Relaxed structures: amorphous Si20Ag18S62

A learned potential made each cell by melting and quenching, and DFT then relaxed it at 0 K.

A cell of the glass, with its volume free (18 Ag, 62 S and 20 Si atoms), relaxed in r2SCAN+rVV10:
100
Lattice="13.0124 0 0 0 13.0124 0 0 0 13.0124" pbc="T T T"
Si 1.401 2.278 0.033
Ag 3.267 9.435 0.029
S 10.853 4.295 0.078
Si 6.35 11.149 0.112
S 2.702 0.623 0.28
S 9.493 2.742 0.378
S 6.791 6.949 0.501
S 0.903 9.724 0.452
S 12.453 1.448 0.685
Si 1.802 5.972 0.682
S 8.383 10.734 0.708
Ag 0.424 12.098 0.806
Si 5.09 5.715 1.076
S 1.968 3.884 1.394
Si 7.703 5.268 1.521
S 12.989 6.581 1.697
S 3.434 6.907 1.749
S 5.338 11.064 1.998
Si 0.212 8.678 2.14
Ag 7.615 8.695 2.13
S 6.909 1.083 2.177
S 9.615 5.676 2.177
S 11.288 9.515 2.647
S 10.387 12.975 2.577
Si 12.001 1.326 2.791
S 6.028 4.813 2.798
Ag 0.551 4.406 3.444
Si 6.154 12.495 3.367
S 11.38 3.246 3.509
S 1.215 12.021 3.455
S 7.819 2.169 3.749
S 1.502 8.838 3.82
S 0.576 0.859 4.132
Si 9.135 0.541 4.22
S 8.517 8.23 4.362
S 4.383 12.916 4.419
S 5.121 8.798 4.484
S 7.874 11.81 4.546
Ag 9.204 5.947 4.678
S 11.387 10.044 4.676
Si 0.45 10.452 4.725
S 1.897 5.298 5.276
Ag 3.637 6.96 5.317
Si 6.78 8.064 5.538
Si 10.762 2.928 5.604
S 11.773 6.794 5.641
S 10.348 0.831 5.944
S 8.958 3.884 5.897
S 2.602 2.664 6.39
Si 0.18 5.413 6.435
S 6.245 6.175 6.482
Ag 3.737 9.531 6.458
Si 4.52 0.13 6.555
S 1.363 10.529 6.657
S 5.963 1.664 6.833
S 2.492 0.675 6.944
S 12.361 3.446 6.931
Ag 7.402 11.717 7.062
S 7.308 9.011 7.4
Si 11.497 7.216 7.749
S 4.912 11.442 7.654
S 2.658 3.583 8.201
Si 6.012 7.487 8.21
S 11.284 9.328 8.185
S 0.384 6.385 8.38
Si 0.048 10.489 8.378
S 12.267 12.493 8.384
Ag 9.482 3.834 8.523
S 9.757 6.374 8.457
S 3.954 7.904 8.466
S 4.588 4.237 8.692
Si 5.65 2.36 8.84
S 8.641 12.23 9.273
S 7.516 2.437 9.712
Ag 0.409 1.179 9.784
Si 10.629 12.916 9.812
S 10.791 1.934 9.872
S 4.249 1.166 10.008
Ag 3.87 9.993 10.037
S 1.26 10.131 10.051
S 8.439 10.318 10.138
S 6.619 7.017 10.184
Ag 7.275 4.733 10.343
S 5.482 12.58 10.332
Ag 9.024 7.51 10.646
Ag 12.888 5.152 10.671
Ag 4.042 6.375 10.666
S 1.282 2.981 11.108
S 10.497 5.117 11.334
Ag 2.015 12.18 11.321
Ag 12.818 8.354 11.409
S 1.744 6.584 11.709
S 11.02 11.977 11.716
Si 9.613 10.383 11.936
S 5.443 9.618 12.034
S 6.478 0.069 12.146
S 10.5 8.534 12.327
S 4.742 4.494 12.45
Ag 4.756 2.05 12.839
S 7.741 3.682 12.986

A cell of the glass, with its volume free (18 Ag, 62 S and 20 Si atoms), relaxed in r2SCAN+rVV10:
100
Lattice="13.0185 0 0 0 13.0185 0 0 0 13.0185" pbc="T T T"
S 1.463 7.959 0.262
Si 2.422 9.862 0.312
Si 11.015 5.303 0.456
S 2.614 1.135 0.716
S 9.202 4.251 0.832
S 9.05 0.656 0.922
Si 4.7 1.622 0.909
S 9.119 10.079 0.941
S 6.125 11.647 0.915
Ag 6.809 4.927 1.108
S 5.219 7.066 1.436
S 10.973 7.261 1.429
Si 8.194 11.789 1.551
S 4.808 3.498 1.74
Ag 12.485 0.332 1.821
S 12.666 4.583 1.812
Ag 2.28 3.948 2.225
S 5.269 13.009 2.195
Si 2.132 7.971 2.263
S 6.295 8.551 2.438
S 2.942 9.93 2.4
S 3.622 6.463 2.612
Si 8.983 1.055 3.018
Si 12.13 6.325 2.972
Ag 9.739 9.227 3.169
S 7.898 2.882 3.479
S 12.852 11.335 3.541
S 10.931 1.406 3.712
S 8.122 12.254 3.68
S 0.754 7.464 3.787
S 2.144 0.607 3.925
Ag 10.461 3.696 4.434
S 7.241 5.844 4.405
Si 6.549 7.911 4.463
S 11.189 10.717 4.556
S 11.074 6.003 4.741
S 2.309 3.852 4.888
S 5.54 4.782 4.962
S 5.139 1.334 5.096
Si 6.533 2.893 5.11
Si 0.922 12.375 5.163
Ag 12.98 2.618 5.251
S 4.634 8.068 5.342
S 8.206 8.881 5.284
Si 3.051 1.952 5.351
Ag 10.343 0.015 5.834
S 2.322 10.942 5.988
Ag 8.758 6.507 6.387
S 12.787 0.358 6.537
Ag 1.548 5.523 6.807
S 12.541 8.719 6.843
S 7.546 2.76 7.031
S 9.217 3.988 7.012
Ag 7.195 10.296 7.08
S 2.889 1.186 7.343
S 12.478 4.144 7.306
Ag 11.333 10.828 7.355
Si 4.66 8.135 7.499
S 8.776 12.128 7.554
Ag 11.962 6.49 7.716
S 2.562 7.57 7.752
S 1.912 11.046 8.007
S 5.872 6.487 8.204
Si 1.068 9.113 8.186
S 5.096 9.985 8.297
S 9.629 6.968 8.648
S 3.233 4.141 8.719
Si 1.944 2.422 8.789
Ag 5.782 3.043 8.807
S 12.914 2.942 8.95
S 9.494 8.993 8.993
S 5.921 0.463 9.106
Si 8.04 0.035 9.279
Ag 10.025 4.178 9.556
S 12.077 11.857 9.582
S 9.266 1.66 9.841
Ag 6.898 9.523 9.961
S 0.588 8.747 10.245
S 2.214 1.119 10.424
Si 5.685 6.529 10.37
Si 3.549 4.79 10.769
Si 12.08 10.188 10.766
S 3.644 6.894 10.916
S 10.143 9.219 10.94
Ag 11.363 0.775 10.965
S 5.695 4.43 10.971
S 7.769 11.742 11.033
S 3.981 11.663 11.128
Si 5.856 12.727 11.188
Ag 9.138 6.312 11.304
S 11.452 5.418 11.424
S 7.054 7.566 11.532
Ag 8.918 2.725 11.979
S 2.027 4.253 12.136
S 4.165 9.828 12.051
S 5.912 1.592 12.182
Si 1.559 2.128 12.19
S 1.129 11.472 12.716
S 12.581 1.878 12.791
S 12.27 10.609 12.89

A cell of the glass, with its volume free (18 Ag, 62 S and 20 Si atoms), relaxed in r2SCAN+rVV10:
100
Lattice="13.004 0 0 0 13.004 0 0 0 13.004" pbc="T T T"
Ag 8.522 3.172 0.125
S 9.839 7.554 0.077
Si 0.781 9.789 0.069
S 2.75 10.499 0.101
S 8.345 11.482 0.165
Ag 5.459 0.112 0.264
Ag 10.459 9.903 0.342
S 2.362 5.154 0.584
S 0.754 7.796 0.854
S 12.457 11.178 0.885
Si 8.022 7.891 0.957
S 6.413 2.408 1.169
S 3.117 3.39 1.247
Si 12.876 1.692 1.418
Ag 4.544 9.21 1.364
S 10.897 0.903 1.5
S 7.494 5.976 1.698
S 12.475 3.669 2.075
Si 7.596 11.062 2.167
S 5.536 11.495 2.154
Ag 1.834 11.564 2.373
S 5.679 5.89 2.751
S 8.083 9.082 2.751
S 1.271 0.905 2.868
Si 10.812 2.567 2.872
S 8.96 3.445 2.965
Si 0.725 8.115 2.985
Ag 11.138 11.205 3.168
S 11.648 8.489 3.349
S 4.781 7.571 3.357
S 8.723 12.241 3.522
S 2.155 9.461 3.68
S 1.297 6.305 4.018
Ag 7.793 1.535 4.242
Ag 4.675 11.588 4.374
S 4.362 1.681 4.534
Si 0.066 0.729 4.717
S 12.503 5.505 4.699
S 11.263 1.882 4.826
S 9.347 6.551 4.92
S 4.603 3.697 4.972
Si 11.274 7.248 5.053
S 5.627 8.631 5.051
S 12.519 11.819 5.169
Ag 9.445 4.075 5.352
Ag 7.514 11.791 5.548
Ag 1.263 10.145 5.916
Si 3.241 1.104 6.262
S 1.183 1.801 6.253
S 6.543 5.608 6.263
S 10.089 9.684 6.314
S 3.292 12.02 6.265
S 7.181 2.266 6.673
Si 5.363 7.315 6.75
Ag 0.575 4.193 6.774
S 3.337 6.603 6.786
S 11.628 8.398 6.87
Si 5.431 3.638 6.991
S 8.413 8.66 6.989
Ag 8.972 6.114 7.616
S 9.769 0.392 7.655
S 10.114 3.878 7.707
S 6.664 11.673 7.782
S 4.032 2.132 7.932
Si 8.796 2.282 8.153
S 2.014 9.408 8.186
S 0.424 6.183 8.317
Si 7.339 9.807 8.442
S 12.103 11.289 8.449
Si 2.198 7.255 8.463
S 5.768 8.324 8.626
Ag 4.231 11.595 8.671
S 5.444 4.757 8.937
Si 11.285 0.124 9.139
S 12.478 1.917 9.334
Si 0.855 10.687 9.557
S 2.074 12.309 9.854
S 8.107 2.187 10.118
Ag 6.534 0.353 10.216
S 8.548 9.836 10.22
S 9.292 6.131 10.282
Si 3.956 5.123 10.407
S 3.246 7.14 10.362
S 2.272 3.798 10.534
S 10.966 5.087 10.569
Ag 7.417 4.524 10.68
Ag 0.029 6.856 10.78
S 12.996 9.368 11.069
S 5.449 11.313 11.139
S 10.678 12.966 11.191
Si 11.813 1.74 11.329
S 4.412 1.637 11.481
Si 7.139 10.31 11.765
S 1.122 4.776 11.955
S 10.764 3.557 12.087
S 5.287 5.054 12.134
Ag 2.792 12.833 12.28
S 0.637 1.478 12.473
S 6.404 8.484 12.652
Si 4.856 3.075 12.946

A cell of the glass, with its volume free (18 Ag, 62 S and 20 Si atoms), relaxed in r2SCAN+rVV10:
100
Lattice="13.0704 0 0 0 13.0704 0 0 0 13.0704" pbc="T T T"
S 2.371 5.351 0.1
S 0.75 8.252 0.285
Si 5.347 9.685 0.325
Ag 9.528 9.092 0.392
Ag 10.41 4.746 0.543
S 8.881 6.681 0.535
S 6.831 0.554 0.558
S 11.657 2.592 0.747
S 11.349 10.888 0.693
Si 4.003 6.402 0.902
S 5.663 5.029 0.965
S 7.181 9.588 1.448
S 3.921 10.795 1.495
Ag 0.557 3.802 1.627
Si 12.593 9.393 1.564
Si 7.492 5.792 1.852
S 3.001 2.886 2.049
S 8.601 4.017 2.079
S 7.503 0.99 2.555
S 3.472 7.391 2.685
Ag 10.793 12.132 2.694
S 2.615 1.018 2.866
S 11.306 8.27 2.892
S 0.911 10.179 3.017
S 0.63 1.121 3.161
S 5.739 1.733 3.292
S 4.909 11.317 3.251
S 0.614 5.625 3.453
Si 6.991 8.881 3.512
S 3.716 3.991 3.747
S 7.028 6.741 3.714
S 10.372 1.141 3.894
Si 2.713 5.861 3.963
Ag 8.064 12.095 3.994
Si 12.493 9.354 4.281
Ag 9.05 3.247 4.384
S 5.12 9.611 4.374
S 8.592 9.736 4.482
S 0.476 2.228 4.94
S 11.271 10.952 5.088
S 10.664 5.437 5.222
Si 12.721 6.017 5.326
Si 11.743 1.211 5.447
Si 5.976 1.64 5.513
Ag 5.324 5.137 5.838
S 0.158 8.062 5.825
S 7.152 3.391 5.914
S 12.62 12.336 5.877
S 3.13 6.269 5.963
S 6.777 12.859 6.009
S 4.057 1.805 6.324
Ag 4.304 12.273 6.585
Ag 3.245 8.635 6.682
Ag 7.868 9.051 6.822
S 2.268 10.922 6.842
S 10.927 2.215 7.143
Si 11.131 4.354 7.075
S 0.159 4.969 7.126
S 6.858 6.785 7.183
S 9.826 12.216 7.621
S 10.359 8.811 7.689
Ag 4.654 3.197 8.208
Ag 7.553 3.777 8.31
Ag 12.274 7.269 8.39
S 6.699 10.858 8.419
S 1.177 0.777 8.611
Si 1.439 11.703 8.598
S 9.968 4.763 8.717
Si 10.693 10.584 8.711
Si 5.792 6.956 8.941
S 4.42 8.642 9.123
Si 8.37 12.04 9.134
Ag 9.581 7.099 9.435
S 4.662 5.273 9.495
S 12.731 10.73 9.469
S 7.652 0.88 9.748
S 0.996 7.684 10.041
Si 6.141 9.542 10.02
S 2.706 11.546 10.33
Si 2.296 0.575 10.426
S 7.212 7.747 10.445
S 9.475 10.863 10.509
S 4.039 1.726 10.561
Ag 2.657 6.036 10.639
S 11.112 0.991 10.678
S 7.06 4.034 10.726
S 0.116 3.949 10.922
Si 9.084 1.39 11.26
S 10.817 8.226 11.44
S 11.876 5.463 11.63
Si 12.754 7.504 11.638
S 8.834 3.437 11.66
S 5.892 10.859 11.686
Ag 12.437 11.835 11.729
Si 12.437 2.198 11.925
Ag 3.213 3.495 11.909
S 1.034 0.824 12.227
Ag 5.887 2.719 12.595
S 4.396 7.983 12.566
S 8.717 0.049 12.952

A cell of the glass, with its volume free (18 Ag, 62 S and 20 Si atoms), relaxed in r2SCAN+rVV10:
100
Lattice="13.0549 0 0 0 13.0549 0 0 0 13.0549" pbc="T T T"
S 6.456 11.301 0.083
S 7.689 4.335 0.243
Si 0.668 8.488 0.473
Ag 8.909 8.989 0.567
Si 7.068 0.159 0.712
Ag 10.373 1.562 0.814
S 3.929 9.19 0.789
S 5.392 1.442 0.874
Si 12.141 11.668 0.938
Ag 1.422 1.469 0.956
S 1.319 6.823 1.578
S 0.667 10.338 1.604
Si 5.681 10.054 1.654
S 12.41 0.482 1.808
S 10.333 10.91 1.893
S 10.648 3.704 2.113
S 6.985 8.496 2.071
Si 8.673 4.255 2.164
S 8.376 0.331 2.417
S 3.768 4.129 2.36
Ag 12.261 5.705 2.611
S 2.625 0.463 3.148
S 4.8 5.799 3.118
S 7.147 3.083 3.243
S 1.938 3.933 3.287
S 8.344 6.06 3.269
S 5.313 11.239 3.404
Ag 5.142 0.912 3.557
S 11.281 8.591 3.849
Ag 1.646 11.289 3.875
Si 6.655 4.991 4.014
Si 10.835 10.648 3.951
S 2.752 8.954 4.267
Si 2.107 2.031 4.377
Ag 7.501 9.204 4.383
Si 8.403 13.03 4.534
S 9.988 1.434 4.793
S 0.046 2.169 5.042
Si 4.369 9.991 4.957
S 11.236 5.636 5.098
Ag 3.407 6.633 5.136
S 9.075 11.059 5.144
S 12.389 11.68 5.085
S 6.695 0.348 5.671
Si 11.726 0.61 5.689
S 3.74 2.225 5.752
Si 11.369 7.637 5.793
S 6.537 4.971 6.101
S 5.705 8.947 6.212
S 3.764 11.742 6.205
Ag 13.018 4.416 6.254
Ag 9.211 4.786 6.338
Ag 7.646 7.216 6.458
Ag 7.362 2.528 6.6
S 0.259 8.207 6.573
S 2.182 5.314 6.813
S 9.853 8.087 7.133
Si 3.022 3.49 7.314
Ag 6.111 11.279 7.309
S 2.297 10.915 7.465
S 11.508 0.533 7.827
Ag 9.997 10.359 8.228
S 1.773 2.087 8.37
S 8.832 3.094 8.566
S 12.976 8.487 8.59
S 4.638 3.727 8.679
S 12.03 4.121 8.667
Si 10.782 2.367 8.799
S 12.37 10.38 8.81
S 3.921 7.214 8.935
S 7.743 10.927 9.082
S 7.435 7.131 9.158
S 2.839 11.817 9.217
Si 0.7 3.316 9.69
Si 3.691 5.266 9.765
Si 7.705 9.061 10.129
Ag 7.423 1.866 10.244
Si 5.585 7.131 10.246
S 4.236 10.488 10.182
S 5.249 0.709 10.436
S 1.621 5.154 10.386
Ag 0.795 11.707 10.675
S 10.98 1.861 10.85
S 13.049 1.934 11.189
S 9.475 9.11 11.193
S 5.022 5.452 11.441
S 10.212 5.656 11.447
S 6.037 8.792 11.459
Ag 9.194 11.57 11.481
S 1.662 8.965 11.654
S 11.763 11.488 11.953
Si 4.181 0.987 12.139
Si 3.275 10.304 12.143
S 8.521 0.745 12.341
S 2.762 2.551 12.272
S 8.507 6.069 12.551
S 2.732 12.34 12.634
S 11.8 5.976 12.665
S 11.741 8.084 12.853
Ag 2.257 5.106 13.042

A cell of the glass, with its volume free (18 Ag, 62 S and 20 Si atoms), relaxed in r2SCAN+rVV10:
100
Lattice="13.0451 0 0 0 13.0451 0 0 0 13.0451" pbc="T T T"
S 4.945 4.14 0.259
S 10.31 5.106 0.418
S 8.057 2.67 0.57
Ag 7.94 6.183 0.563
S 12.944 7.28 0.644
S 11.286 1.689 0.774
S 3.58 7.344 0.892
Ag 9.791 10.951 1.284
S 2.846 1.472 1.432
Si 10 3.203 1.37
S 12.356 10.87 1.354
S 6.239 12.798 1.594
Ag 0.474 1.661 1.699
S 3.074 10.812 1.681
Si 11.629 6.107 1.833
Si 7.259 1.548 2.173
Si 3.179 8.72 2.322
Si 5.293 4.517 2.366
S 6.571 6.106 2.582
S 12.959 4.699 2.703
Ag 0.687 11.996 2.963
S 10.718 7.426 3.248
S 8.242 10.183 3.163
S 1.408 8.026 3.324
Si 7.321 12.035 3.297
S 8.73 0.597 3.443
S 9.644 3.755 3.426
S 3.389 4.904 3.366
S 6.091 2.776 3.453
Ag 4.066 1.261 3.85
S 4.606 9.072 3.952
Si 11.643 3.886 4.153
S 12.109 1.82 4.348
S 2.052 0.06 4.633
S 1.239 9.453 4.803
S 5.774 12.257 4.841
Ag 5.737 6.623 4.998
S 3.475 3.638 5.081
Ag 9.719 10.034 5.133
S 11.702 11.702 5.213
Si 10.627 6.755 5.318
Si 0.856 1.487 5.517
S 8.556 6.241 5.532
Si 3.193 9.142 5.568
Ag 9.946 0.365 5.734
S 1.619 3.51 5.908
S 11.773 5.058 5.92
S 6.111 4.446 6.437
S 3.505 7.192 6.417
S 11.13 8.413 6.457
S 6.939 12.701 6.517
S 9.203 2.797 6.82
Si 8.076 4.65 6.869
S 3.348 10.803 6.864
S 12.835 11.776 6.885
S 0.082 0.743 7.42
S 3.797 1.211 7.448
S 6.376 9.078 7.419
Ag 4.337 3.551 8.05
Si 5.508 0.276 8.085
Ag 7.981 10.935 8.18
Si 4.714 10.006 8.286
S 9.764 12.941 8.329
S 1.032 6.699 8.479
Si 3.137 7.048 8.547
Si 8.786 1.722 8.626
S 8.684 5.649 8.713
Ag 10.55 7.756 8.746
Ag 6.467 7.008 8.762
S 6.765 1.546 9.3
Ag 2.036 2.344 9.251
S 4.411 5.626 9.365
S 12.909 3.493 9.474
S 5.175 11.719 9.506
S 3.508 8.869 9.684
S 9.367 9.705 9.806
Si 0.408 5.417 10.071
S 9.584 2.814 10.304
S 8.297 4.424 10.378
Ag 10.996 12.482 10.422
S 11.505 6.334 10.625
Ag 5.799 3.627 10.729
S 3.727 2.063 11.123
S 12.803 9.504 11.074
S 7.092 7.202 11.427
Si 8.355 8.878 11.435
S 0.195 12.772 11.384
S 1.936 5.582 11.54
S 7.666 12.092 11.54
Ag 12.494 2.483 11.738
Ag 2.942 12.898 11.826
Ag 4.763 8.137 11.931
Si 11.781 7.934 12.054
S 7.003 10.301 12.345
S 9.407 12.599 12.382
Si 0.255 11.021 12.566
S 2.469 10.657 12.753
S 1.415 4.135 12.929
S 9.896 8.494 12.942
Si 3.201 2.897 13.006
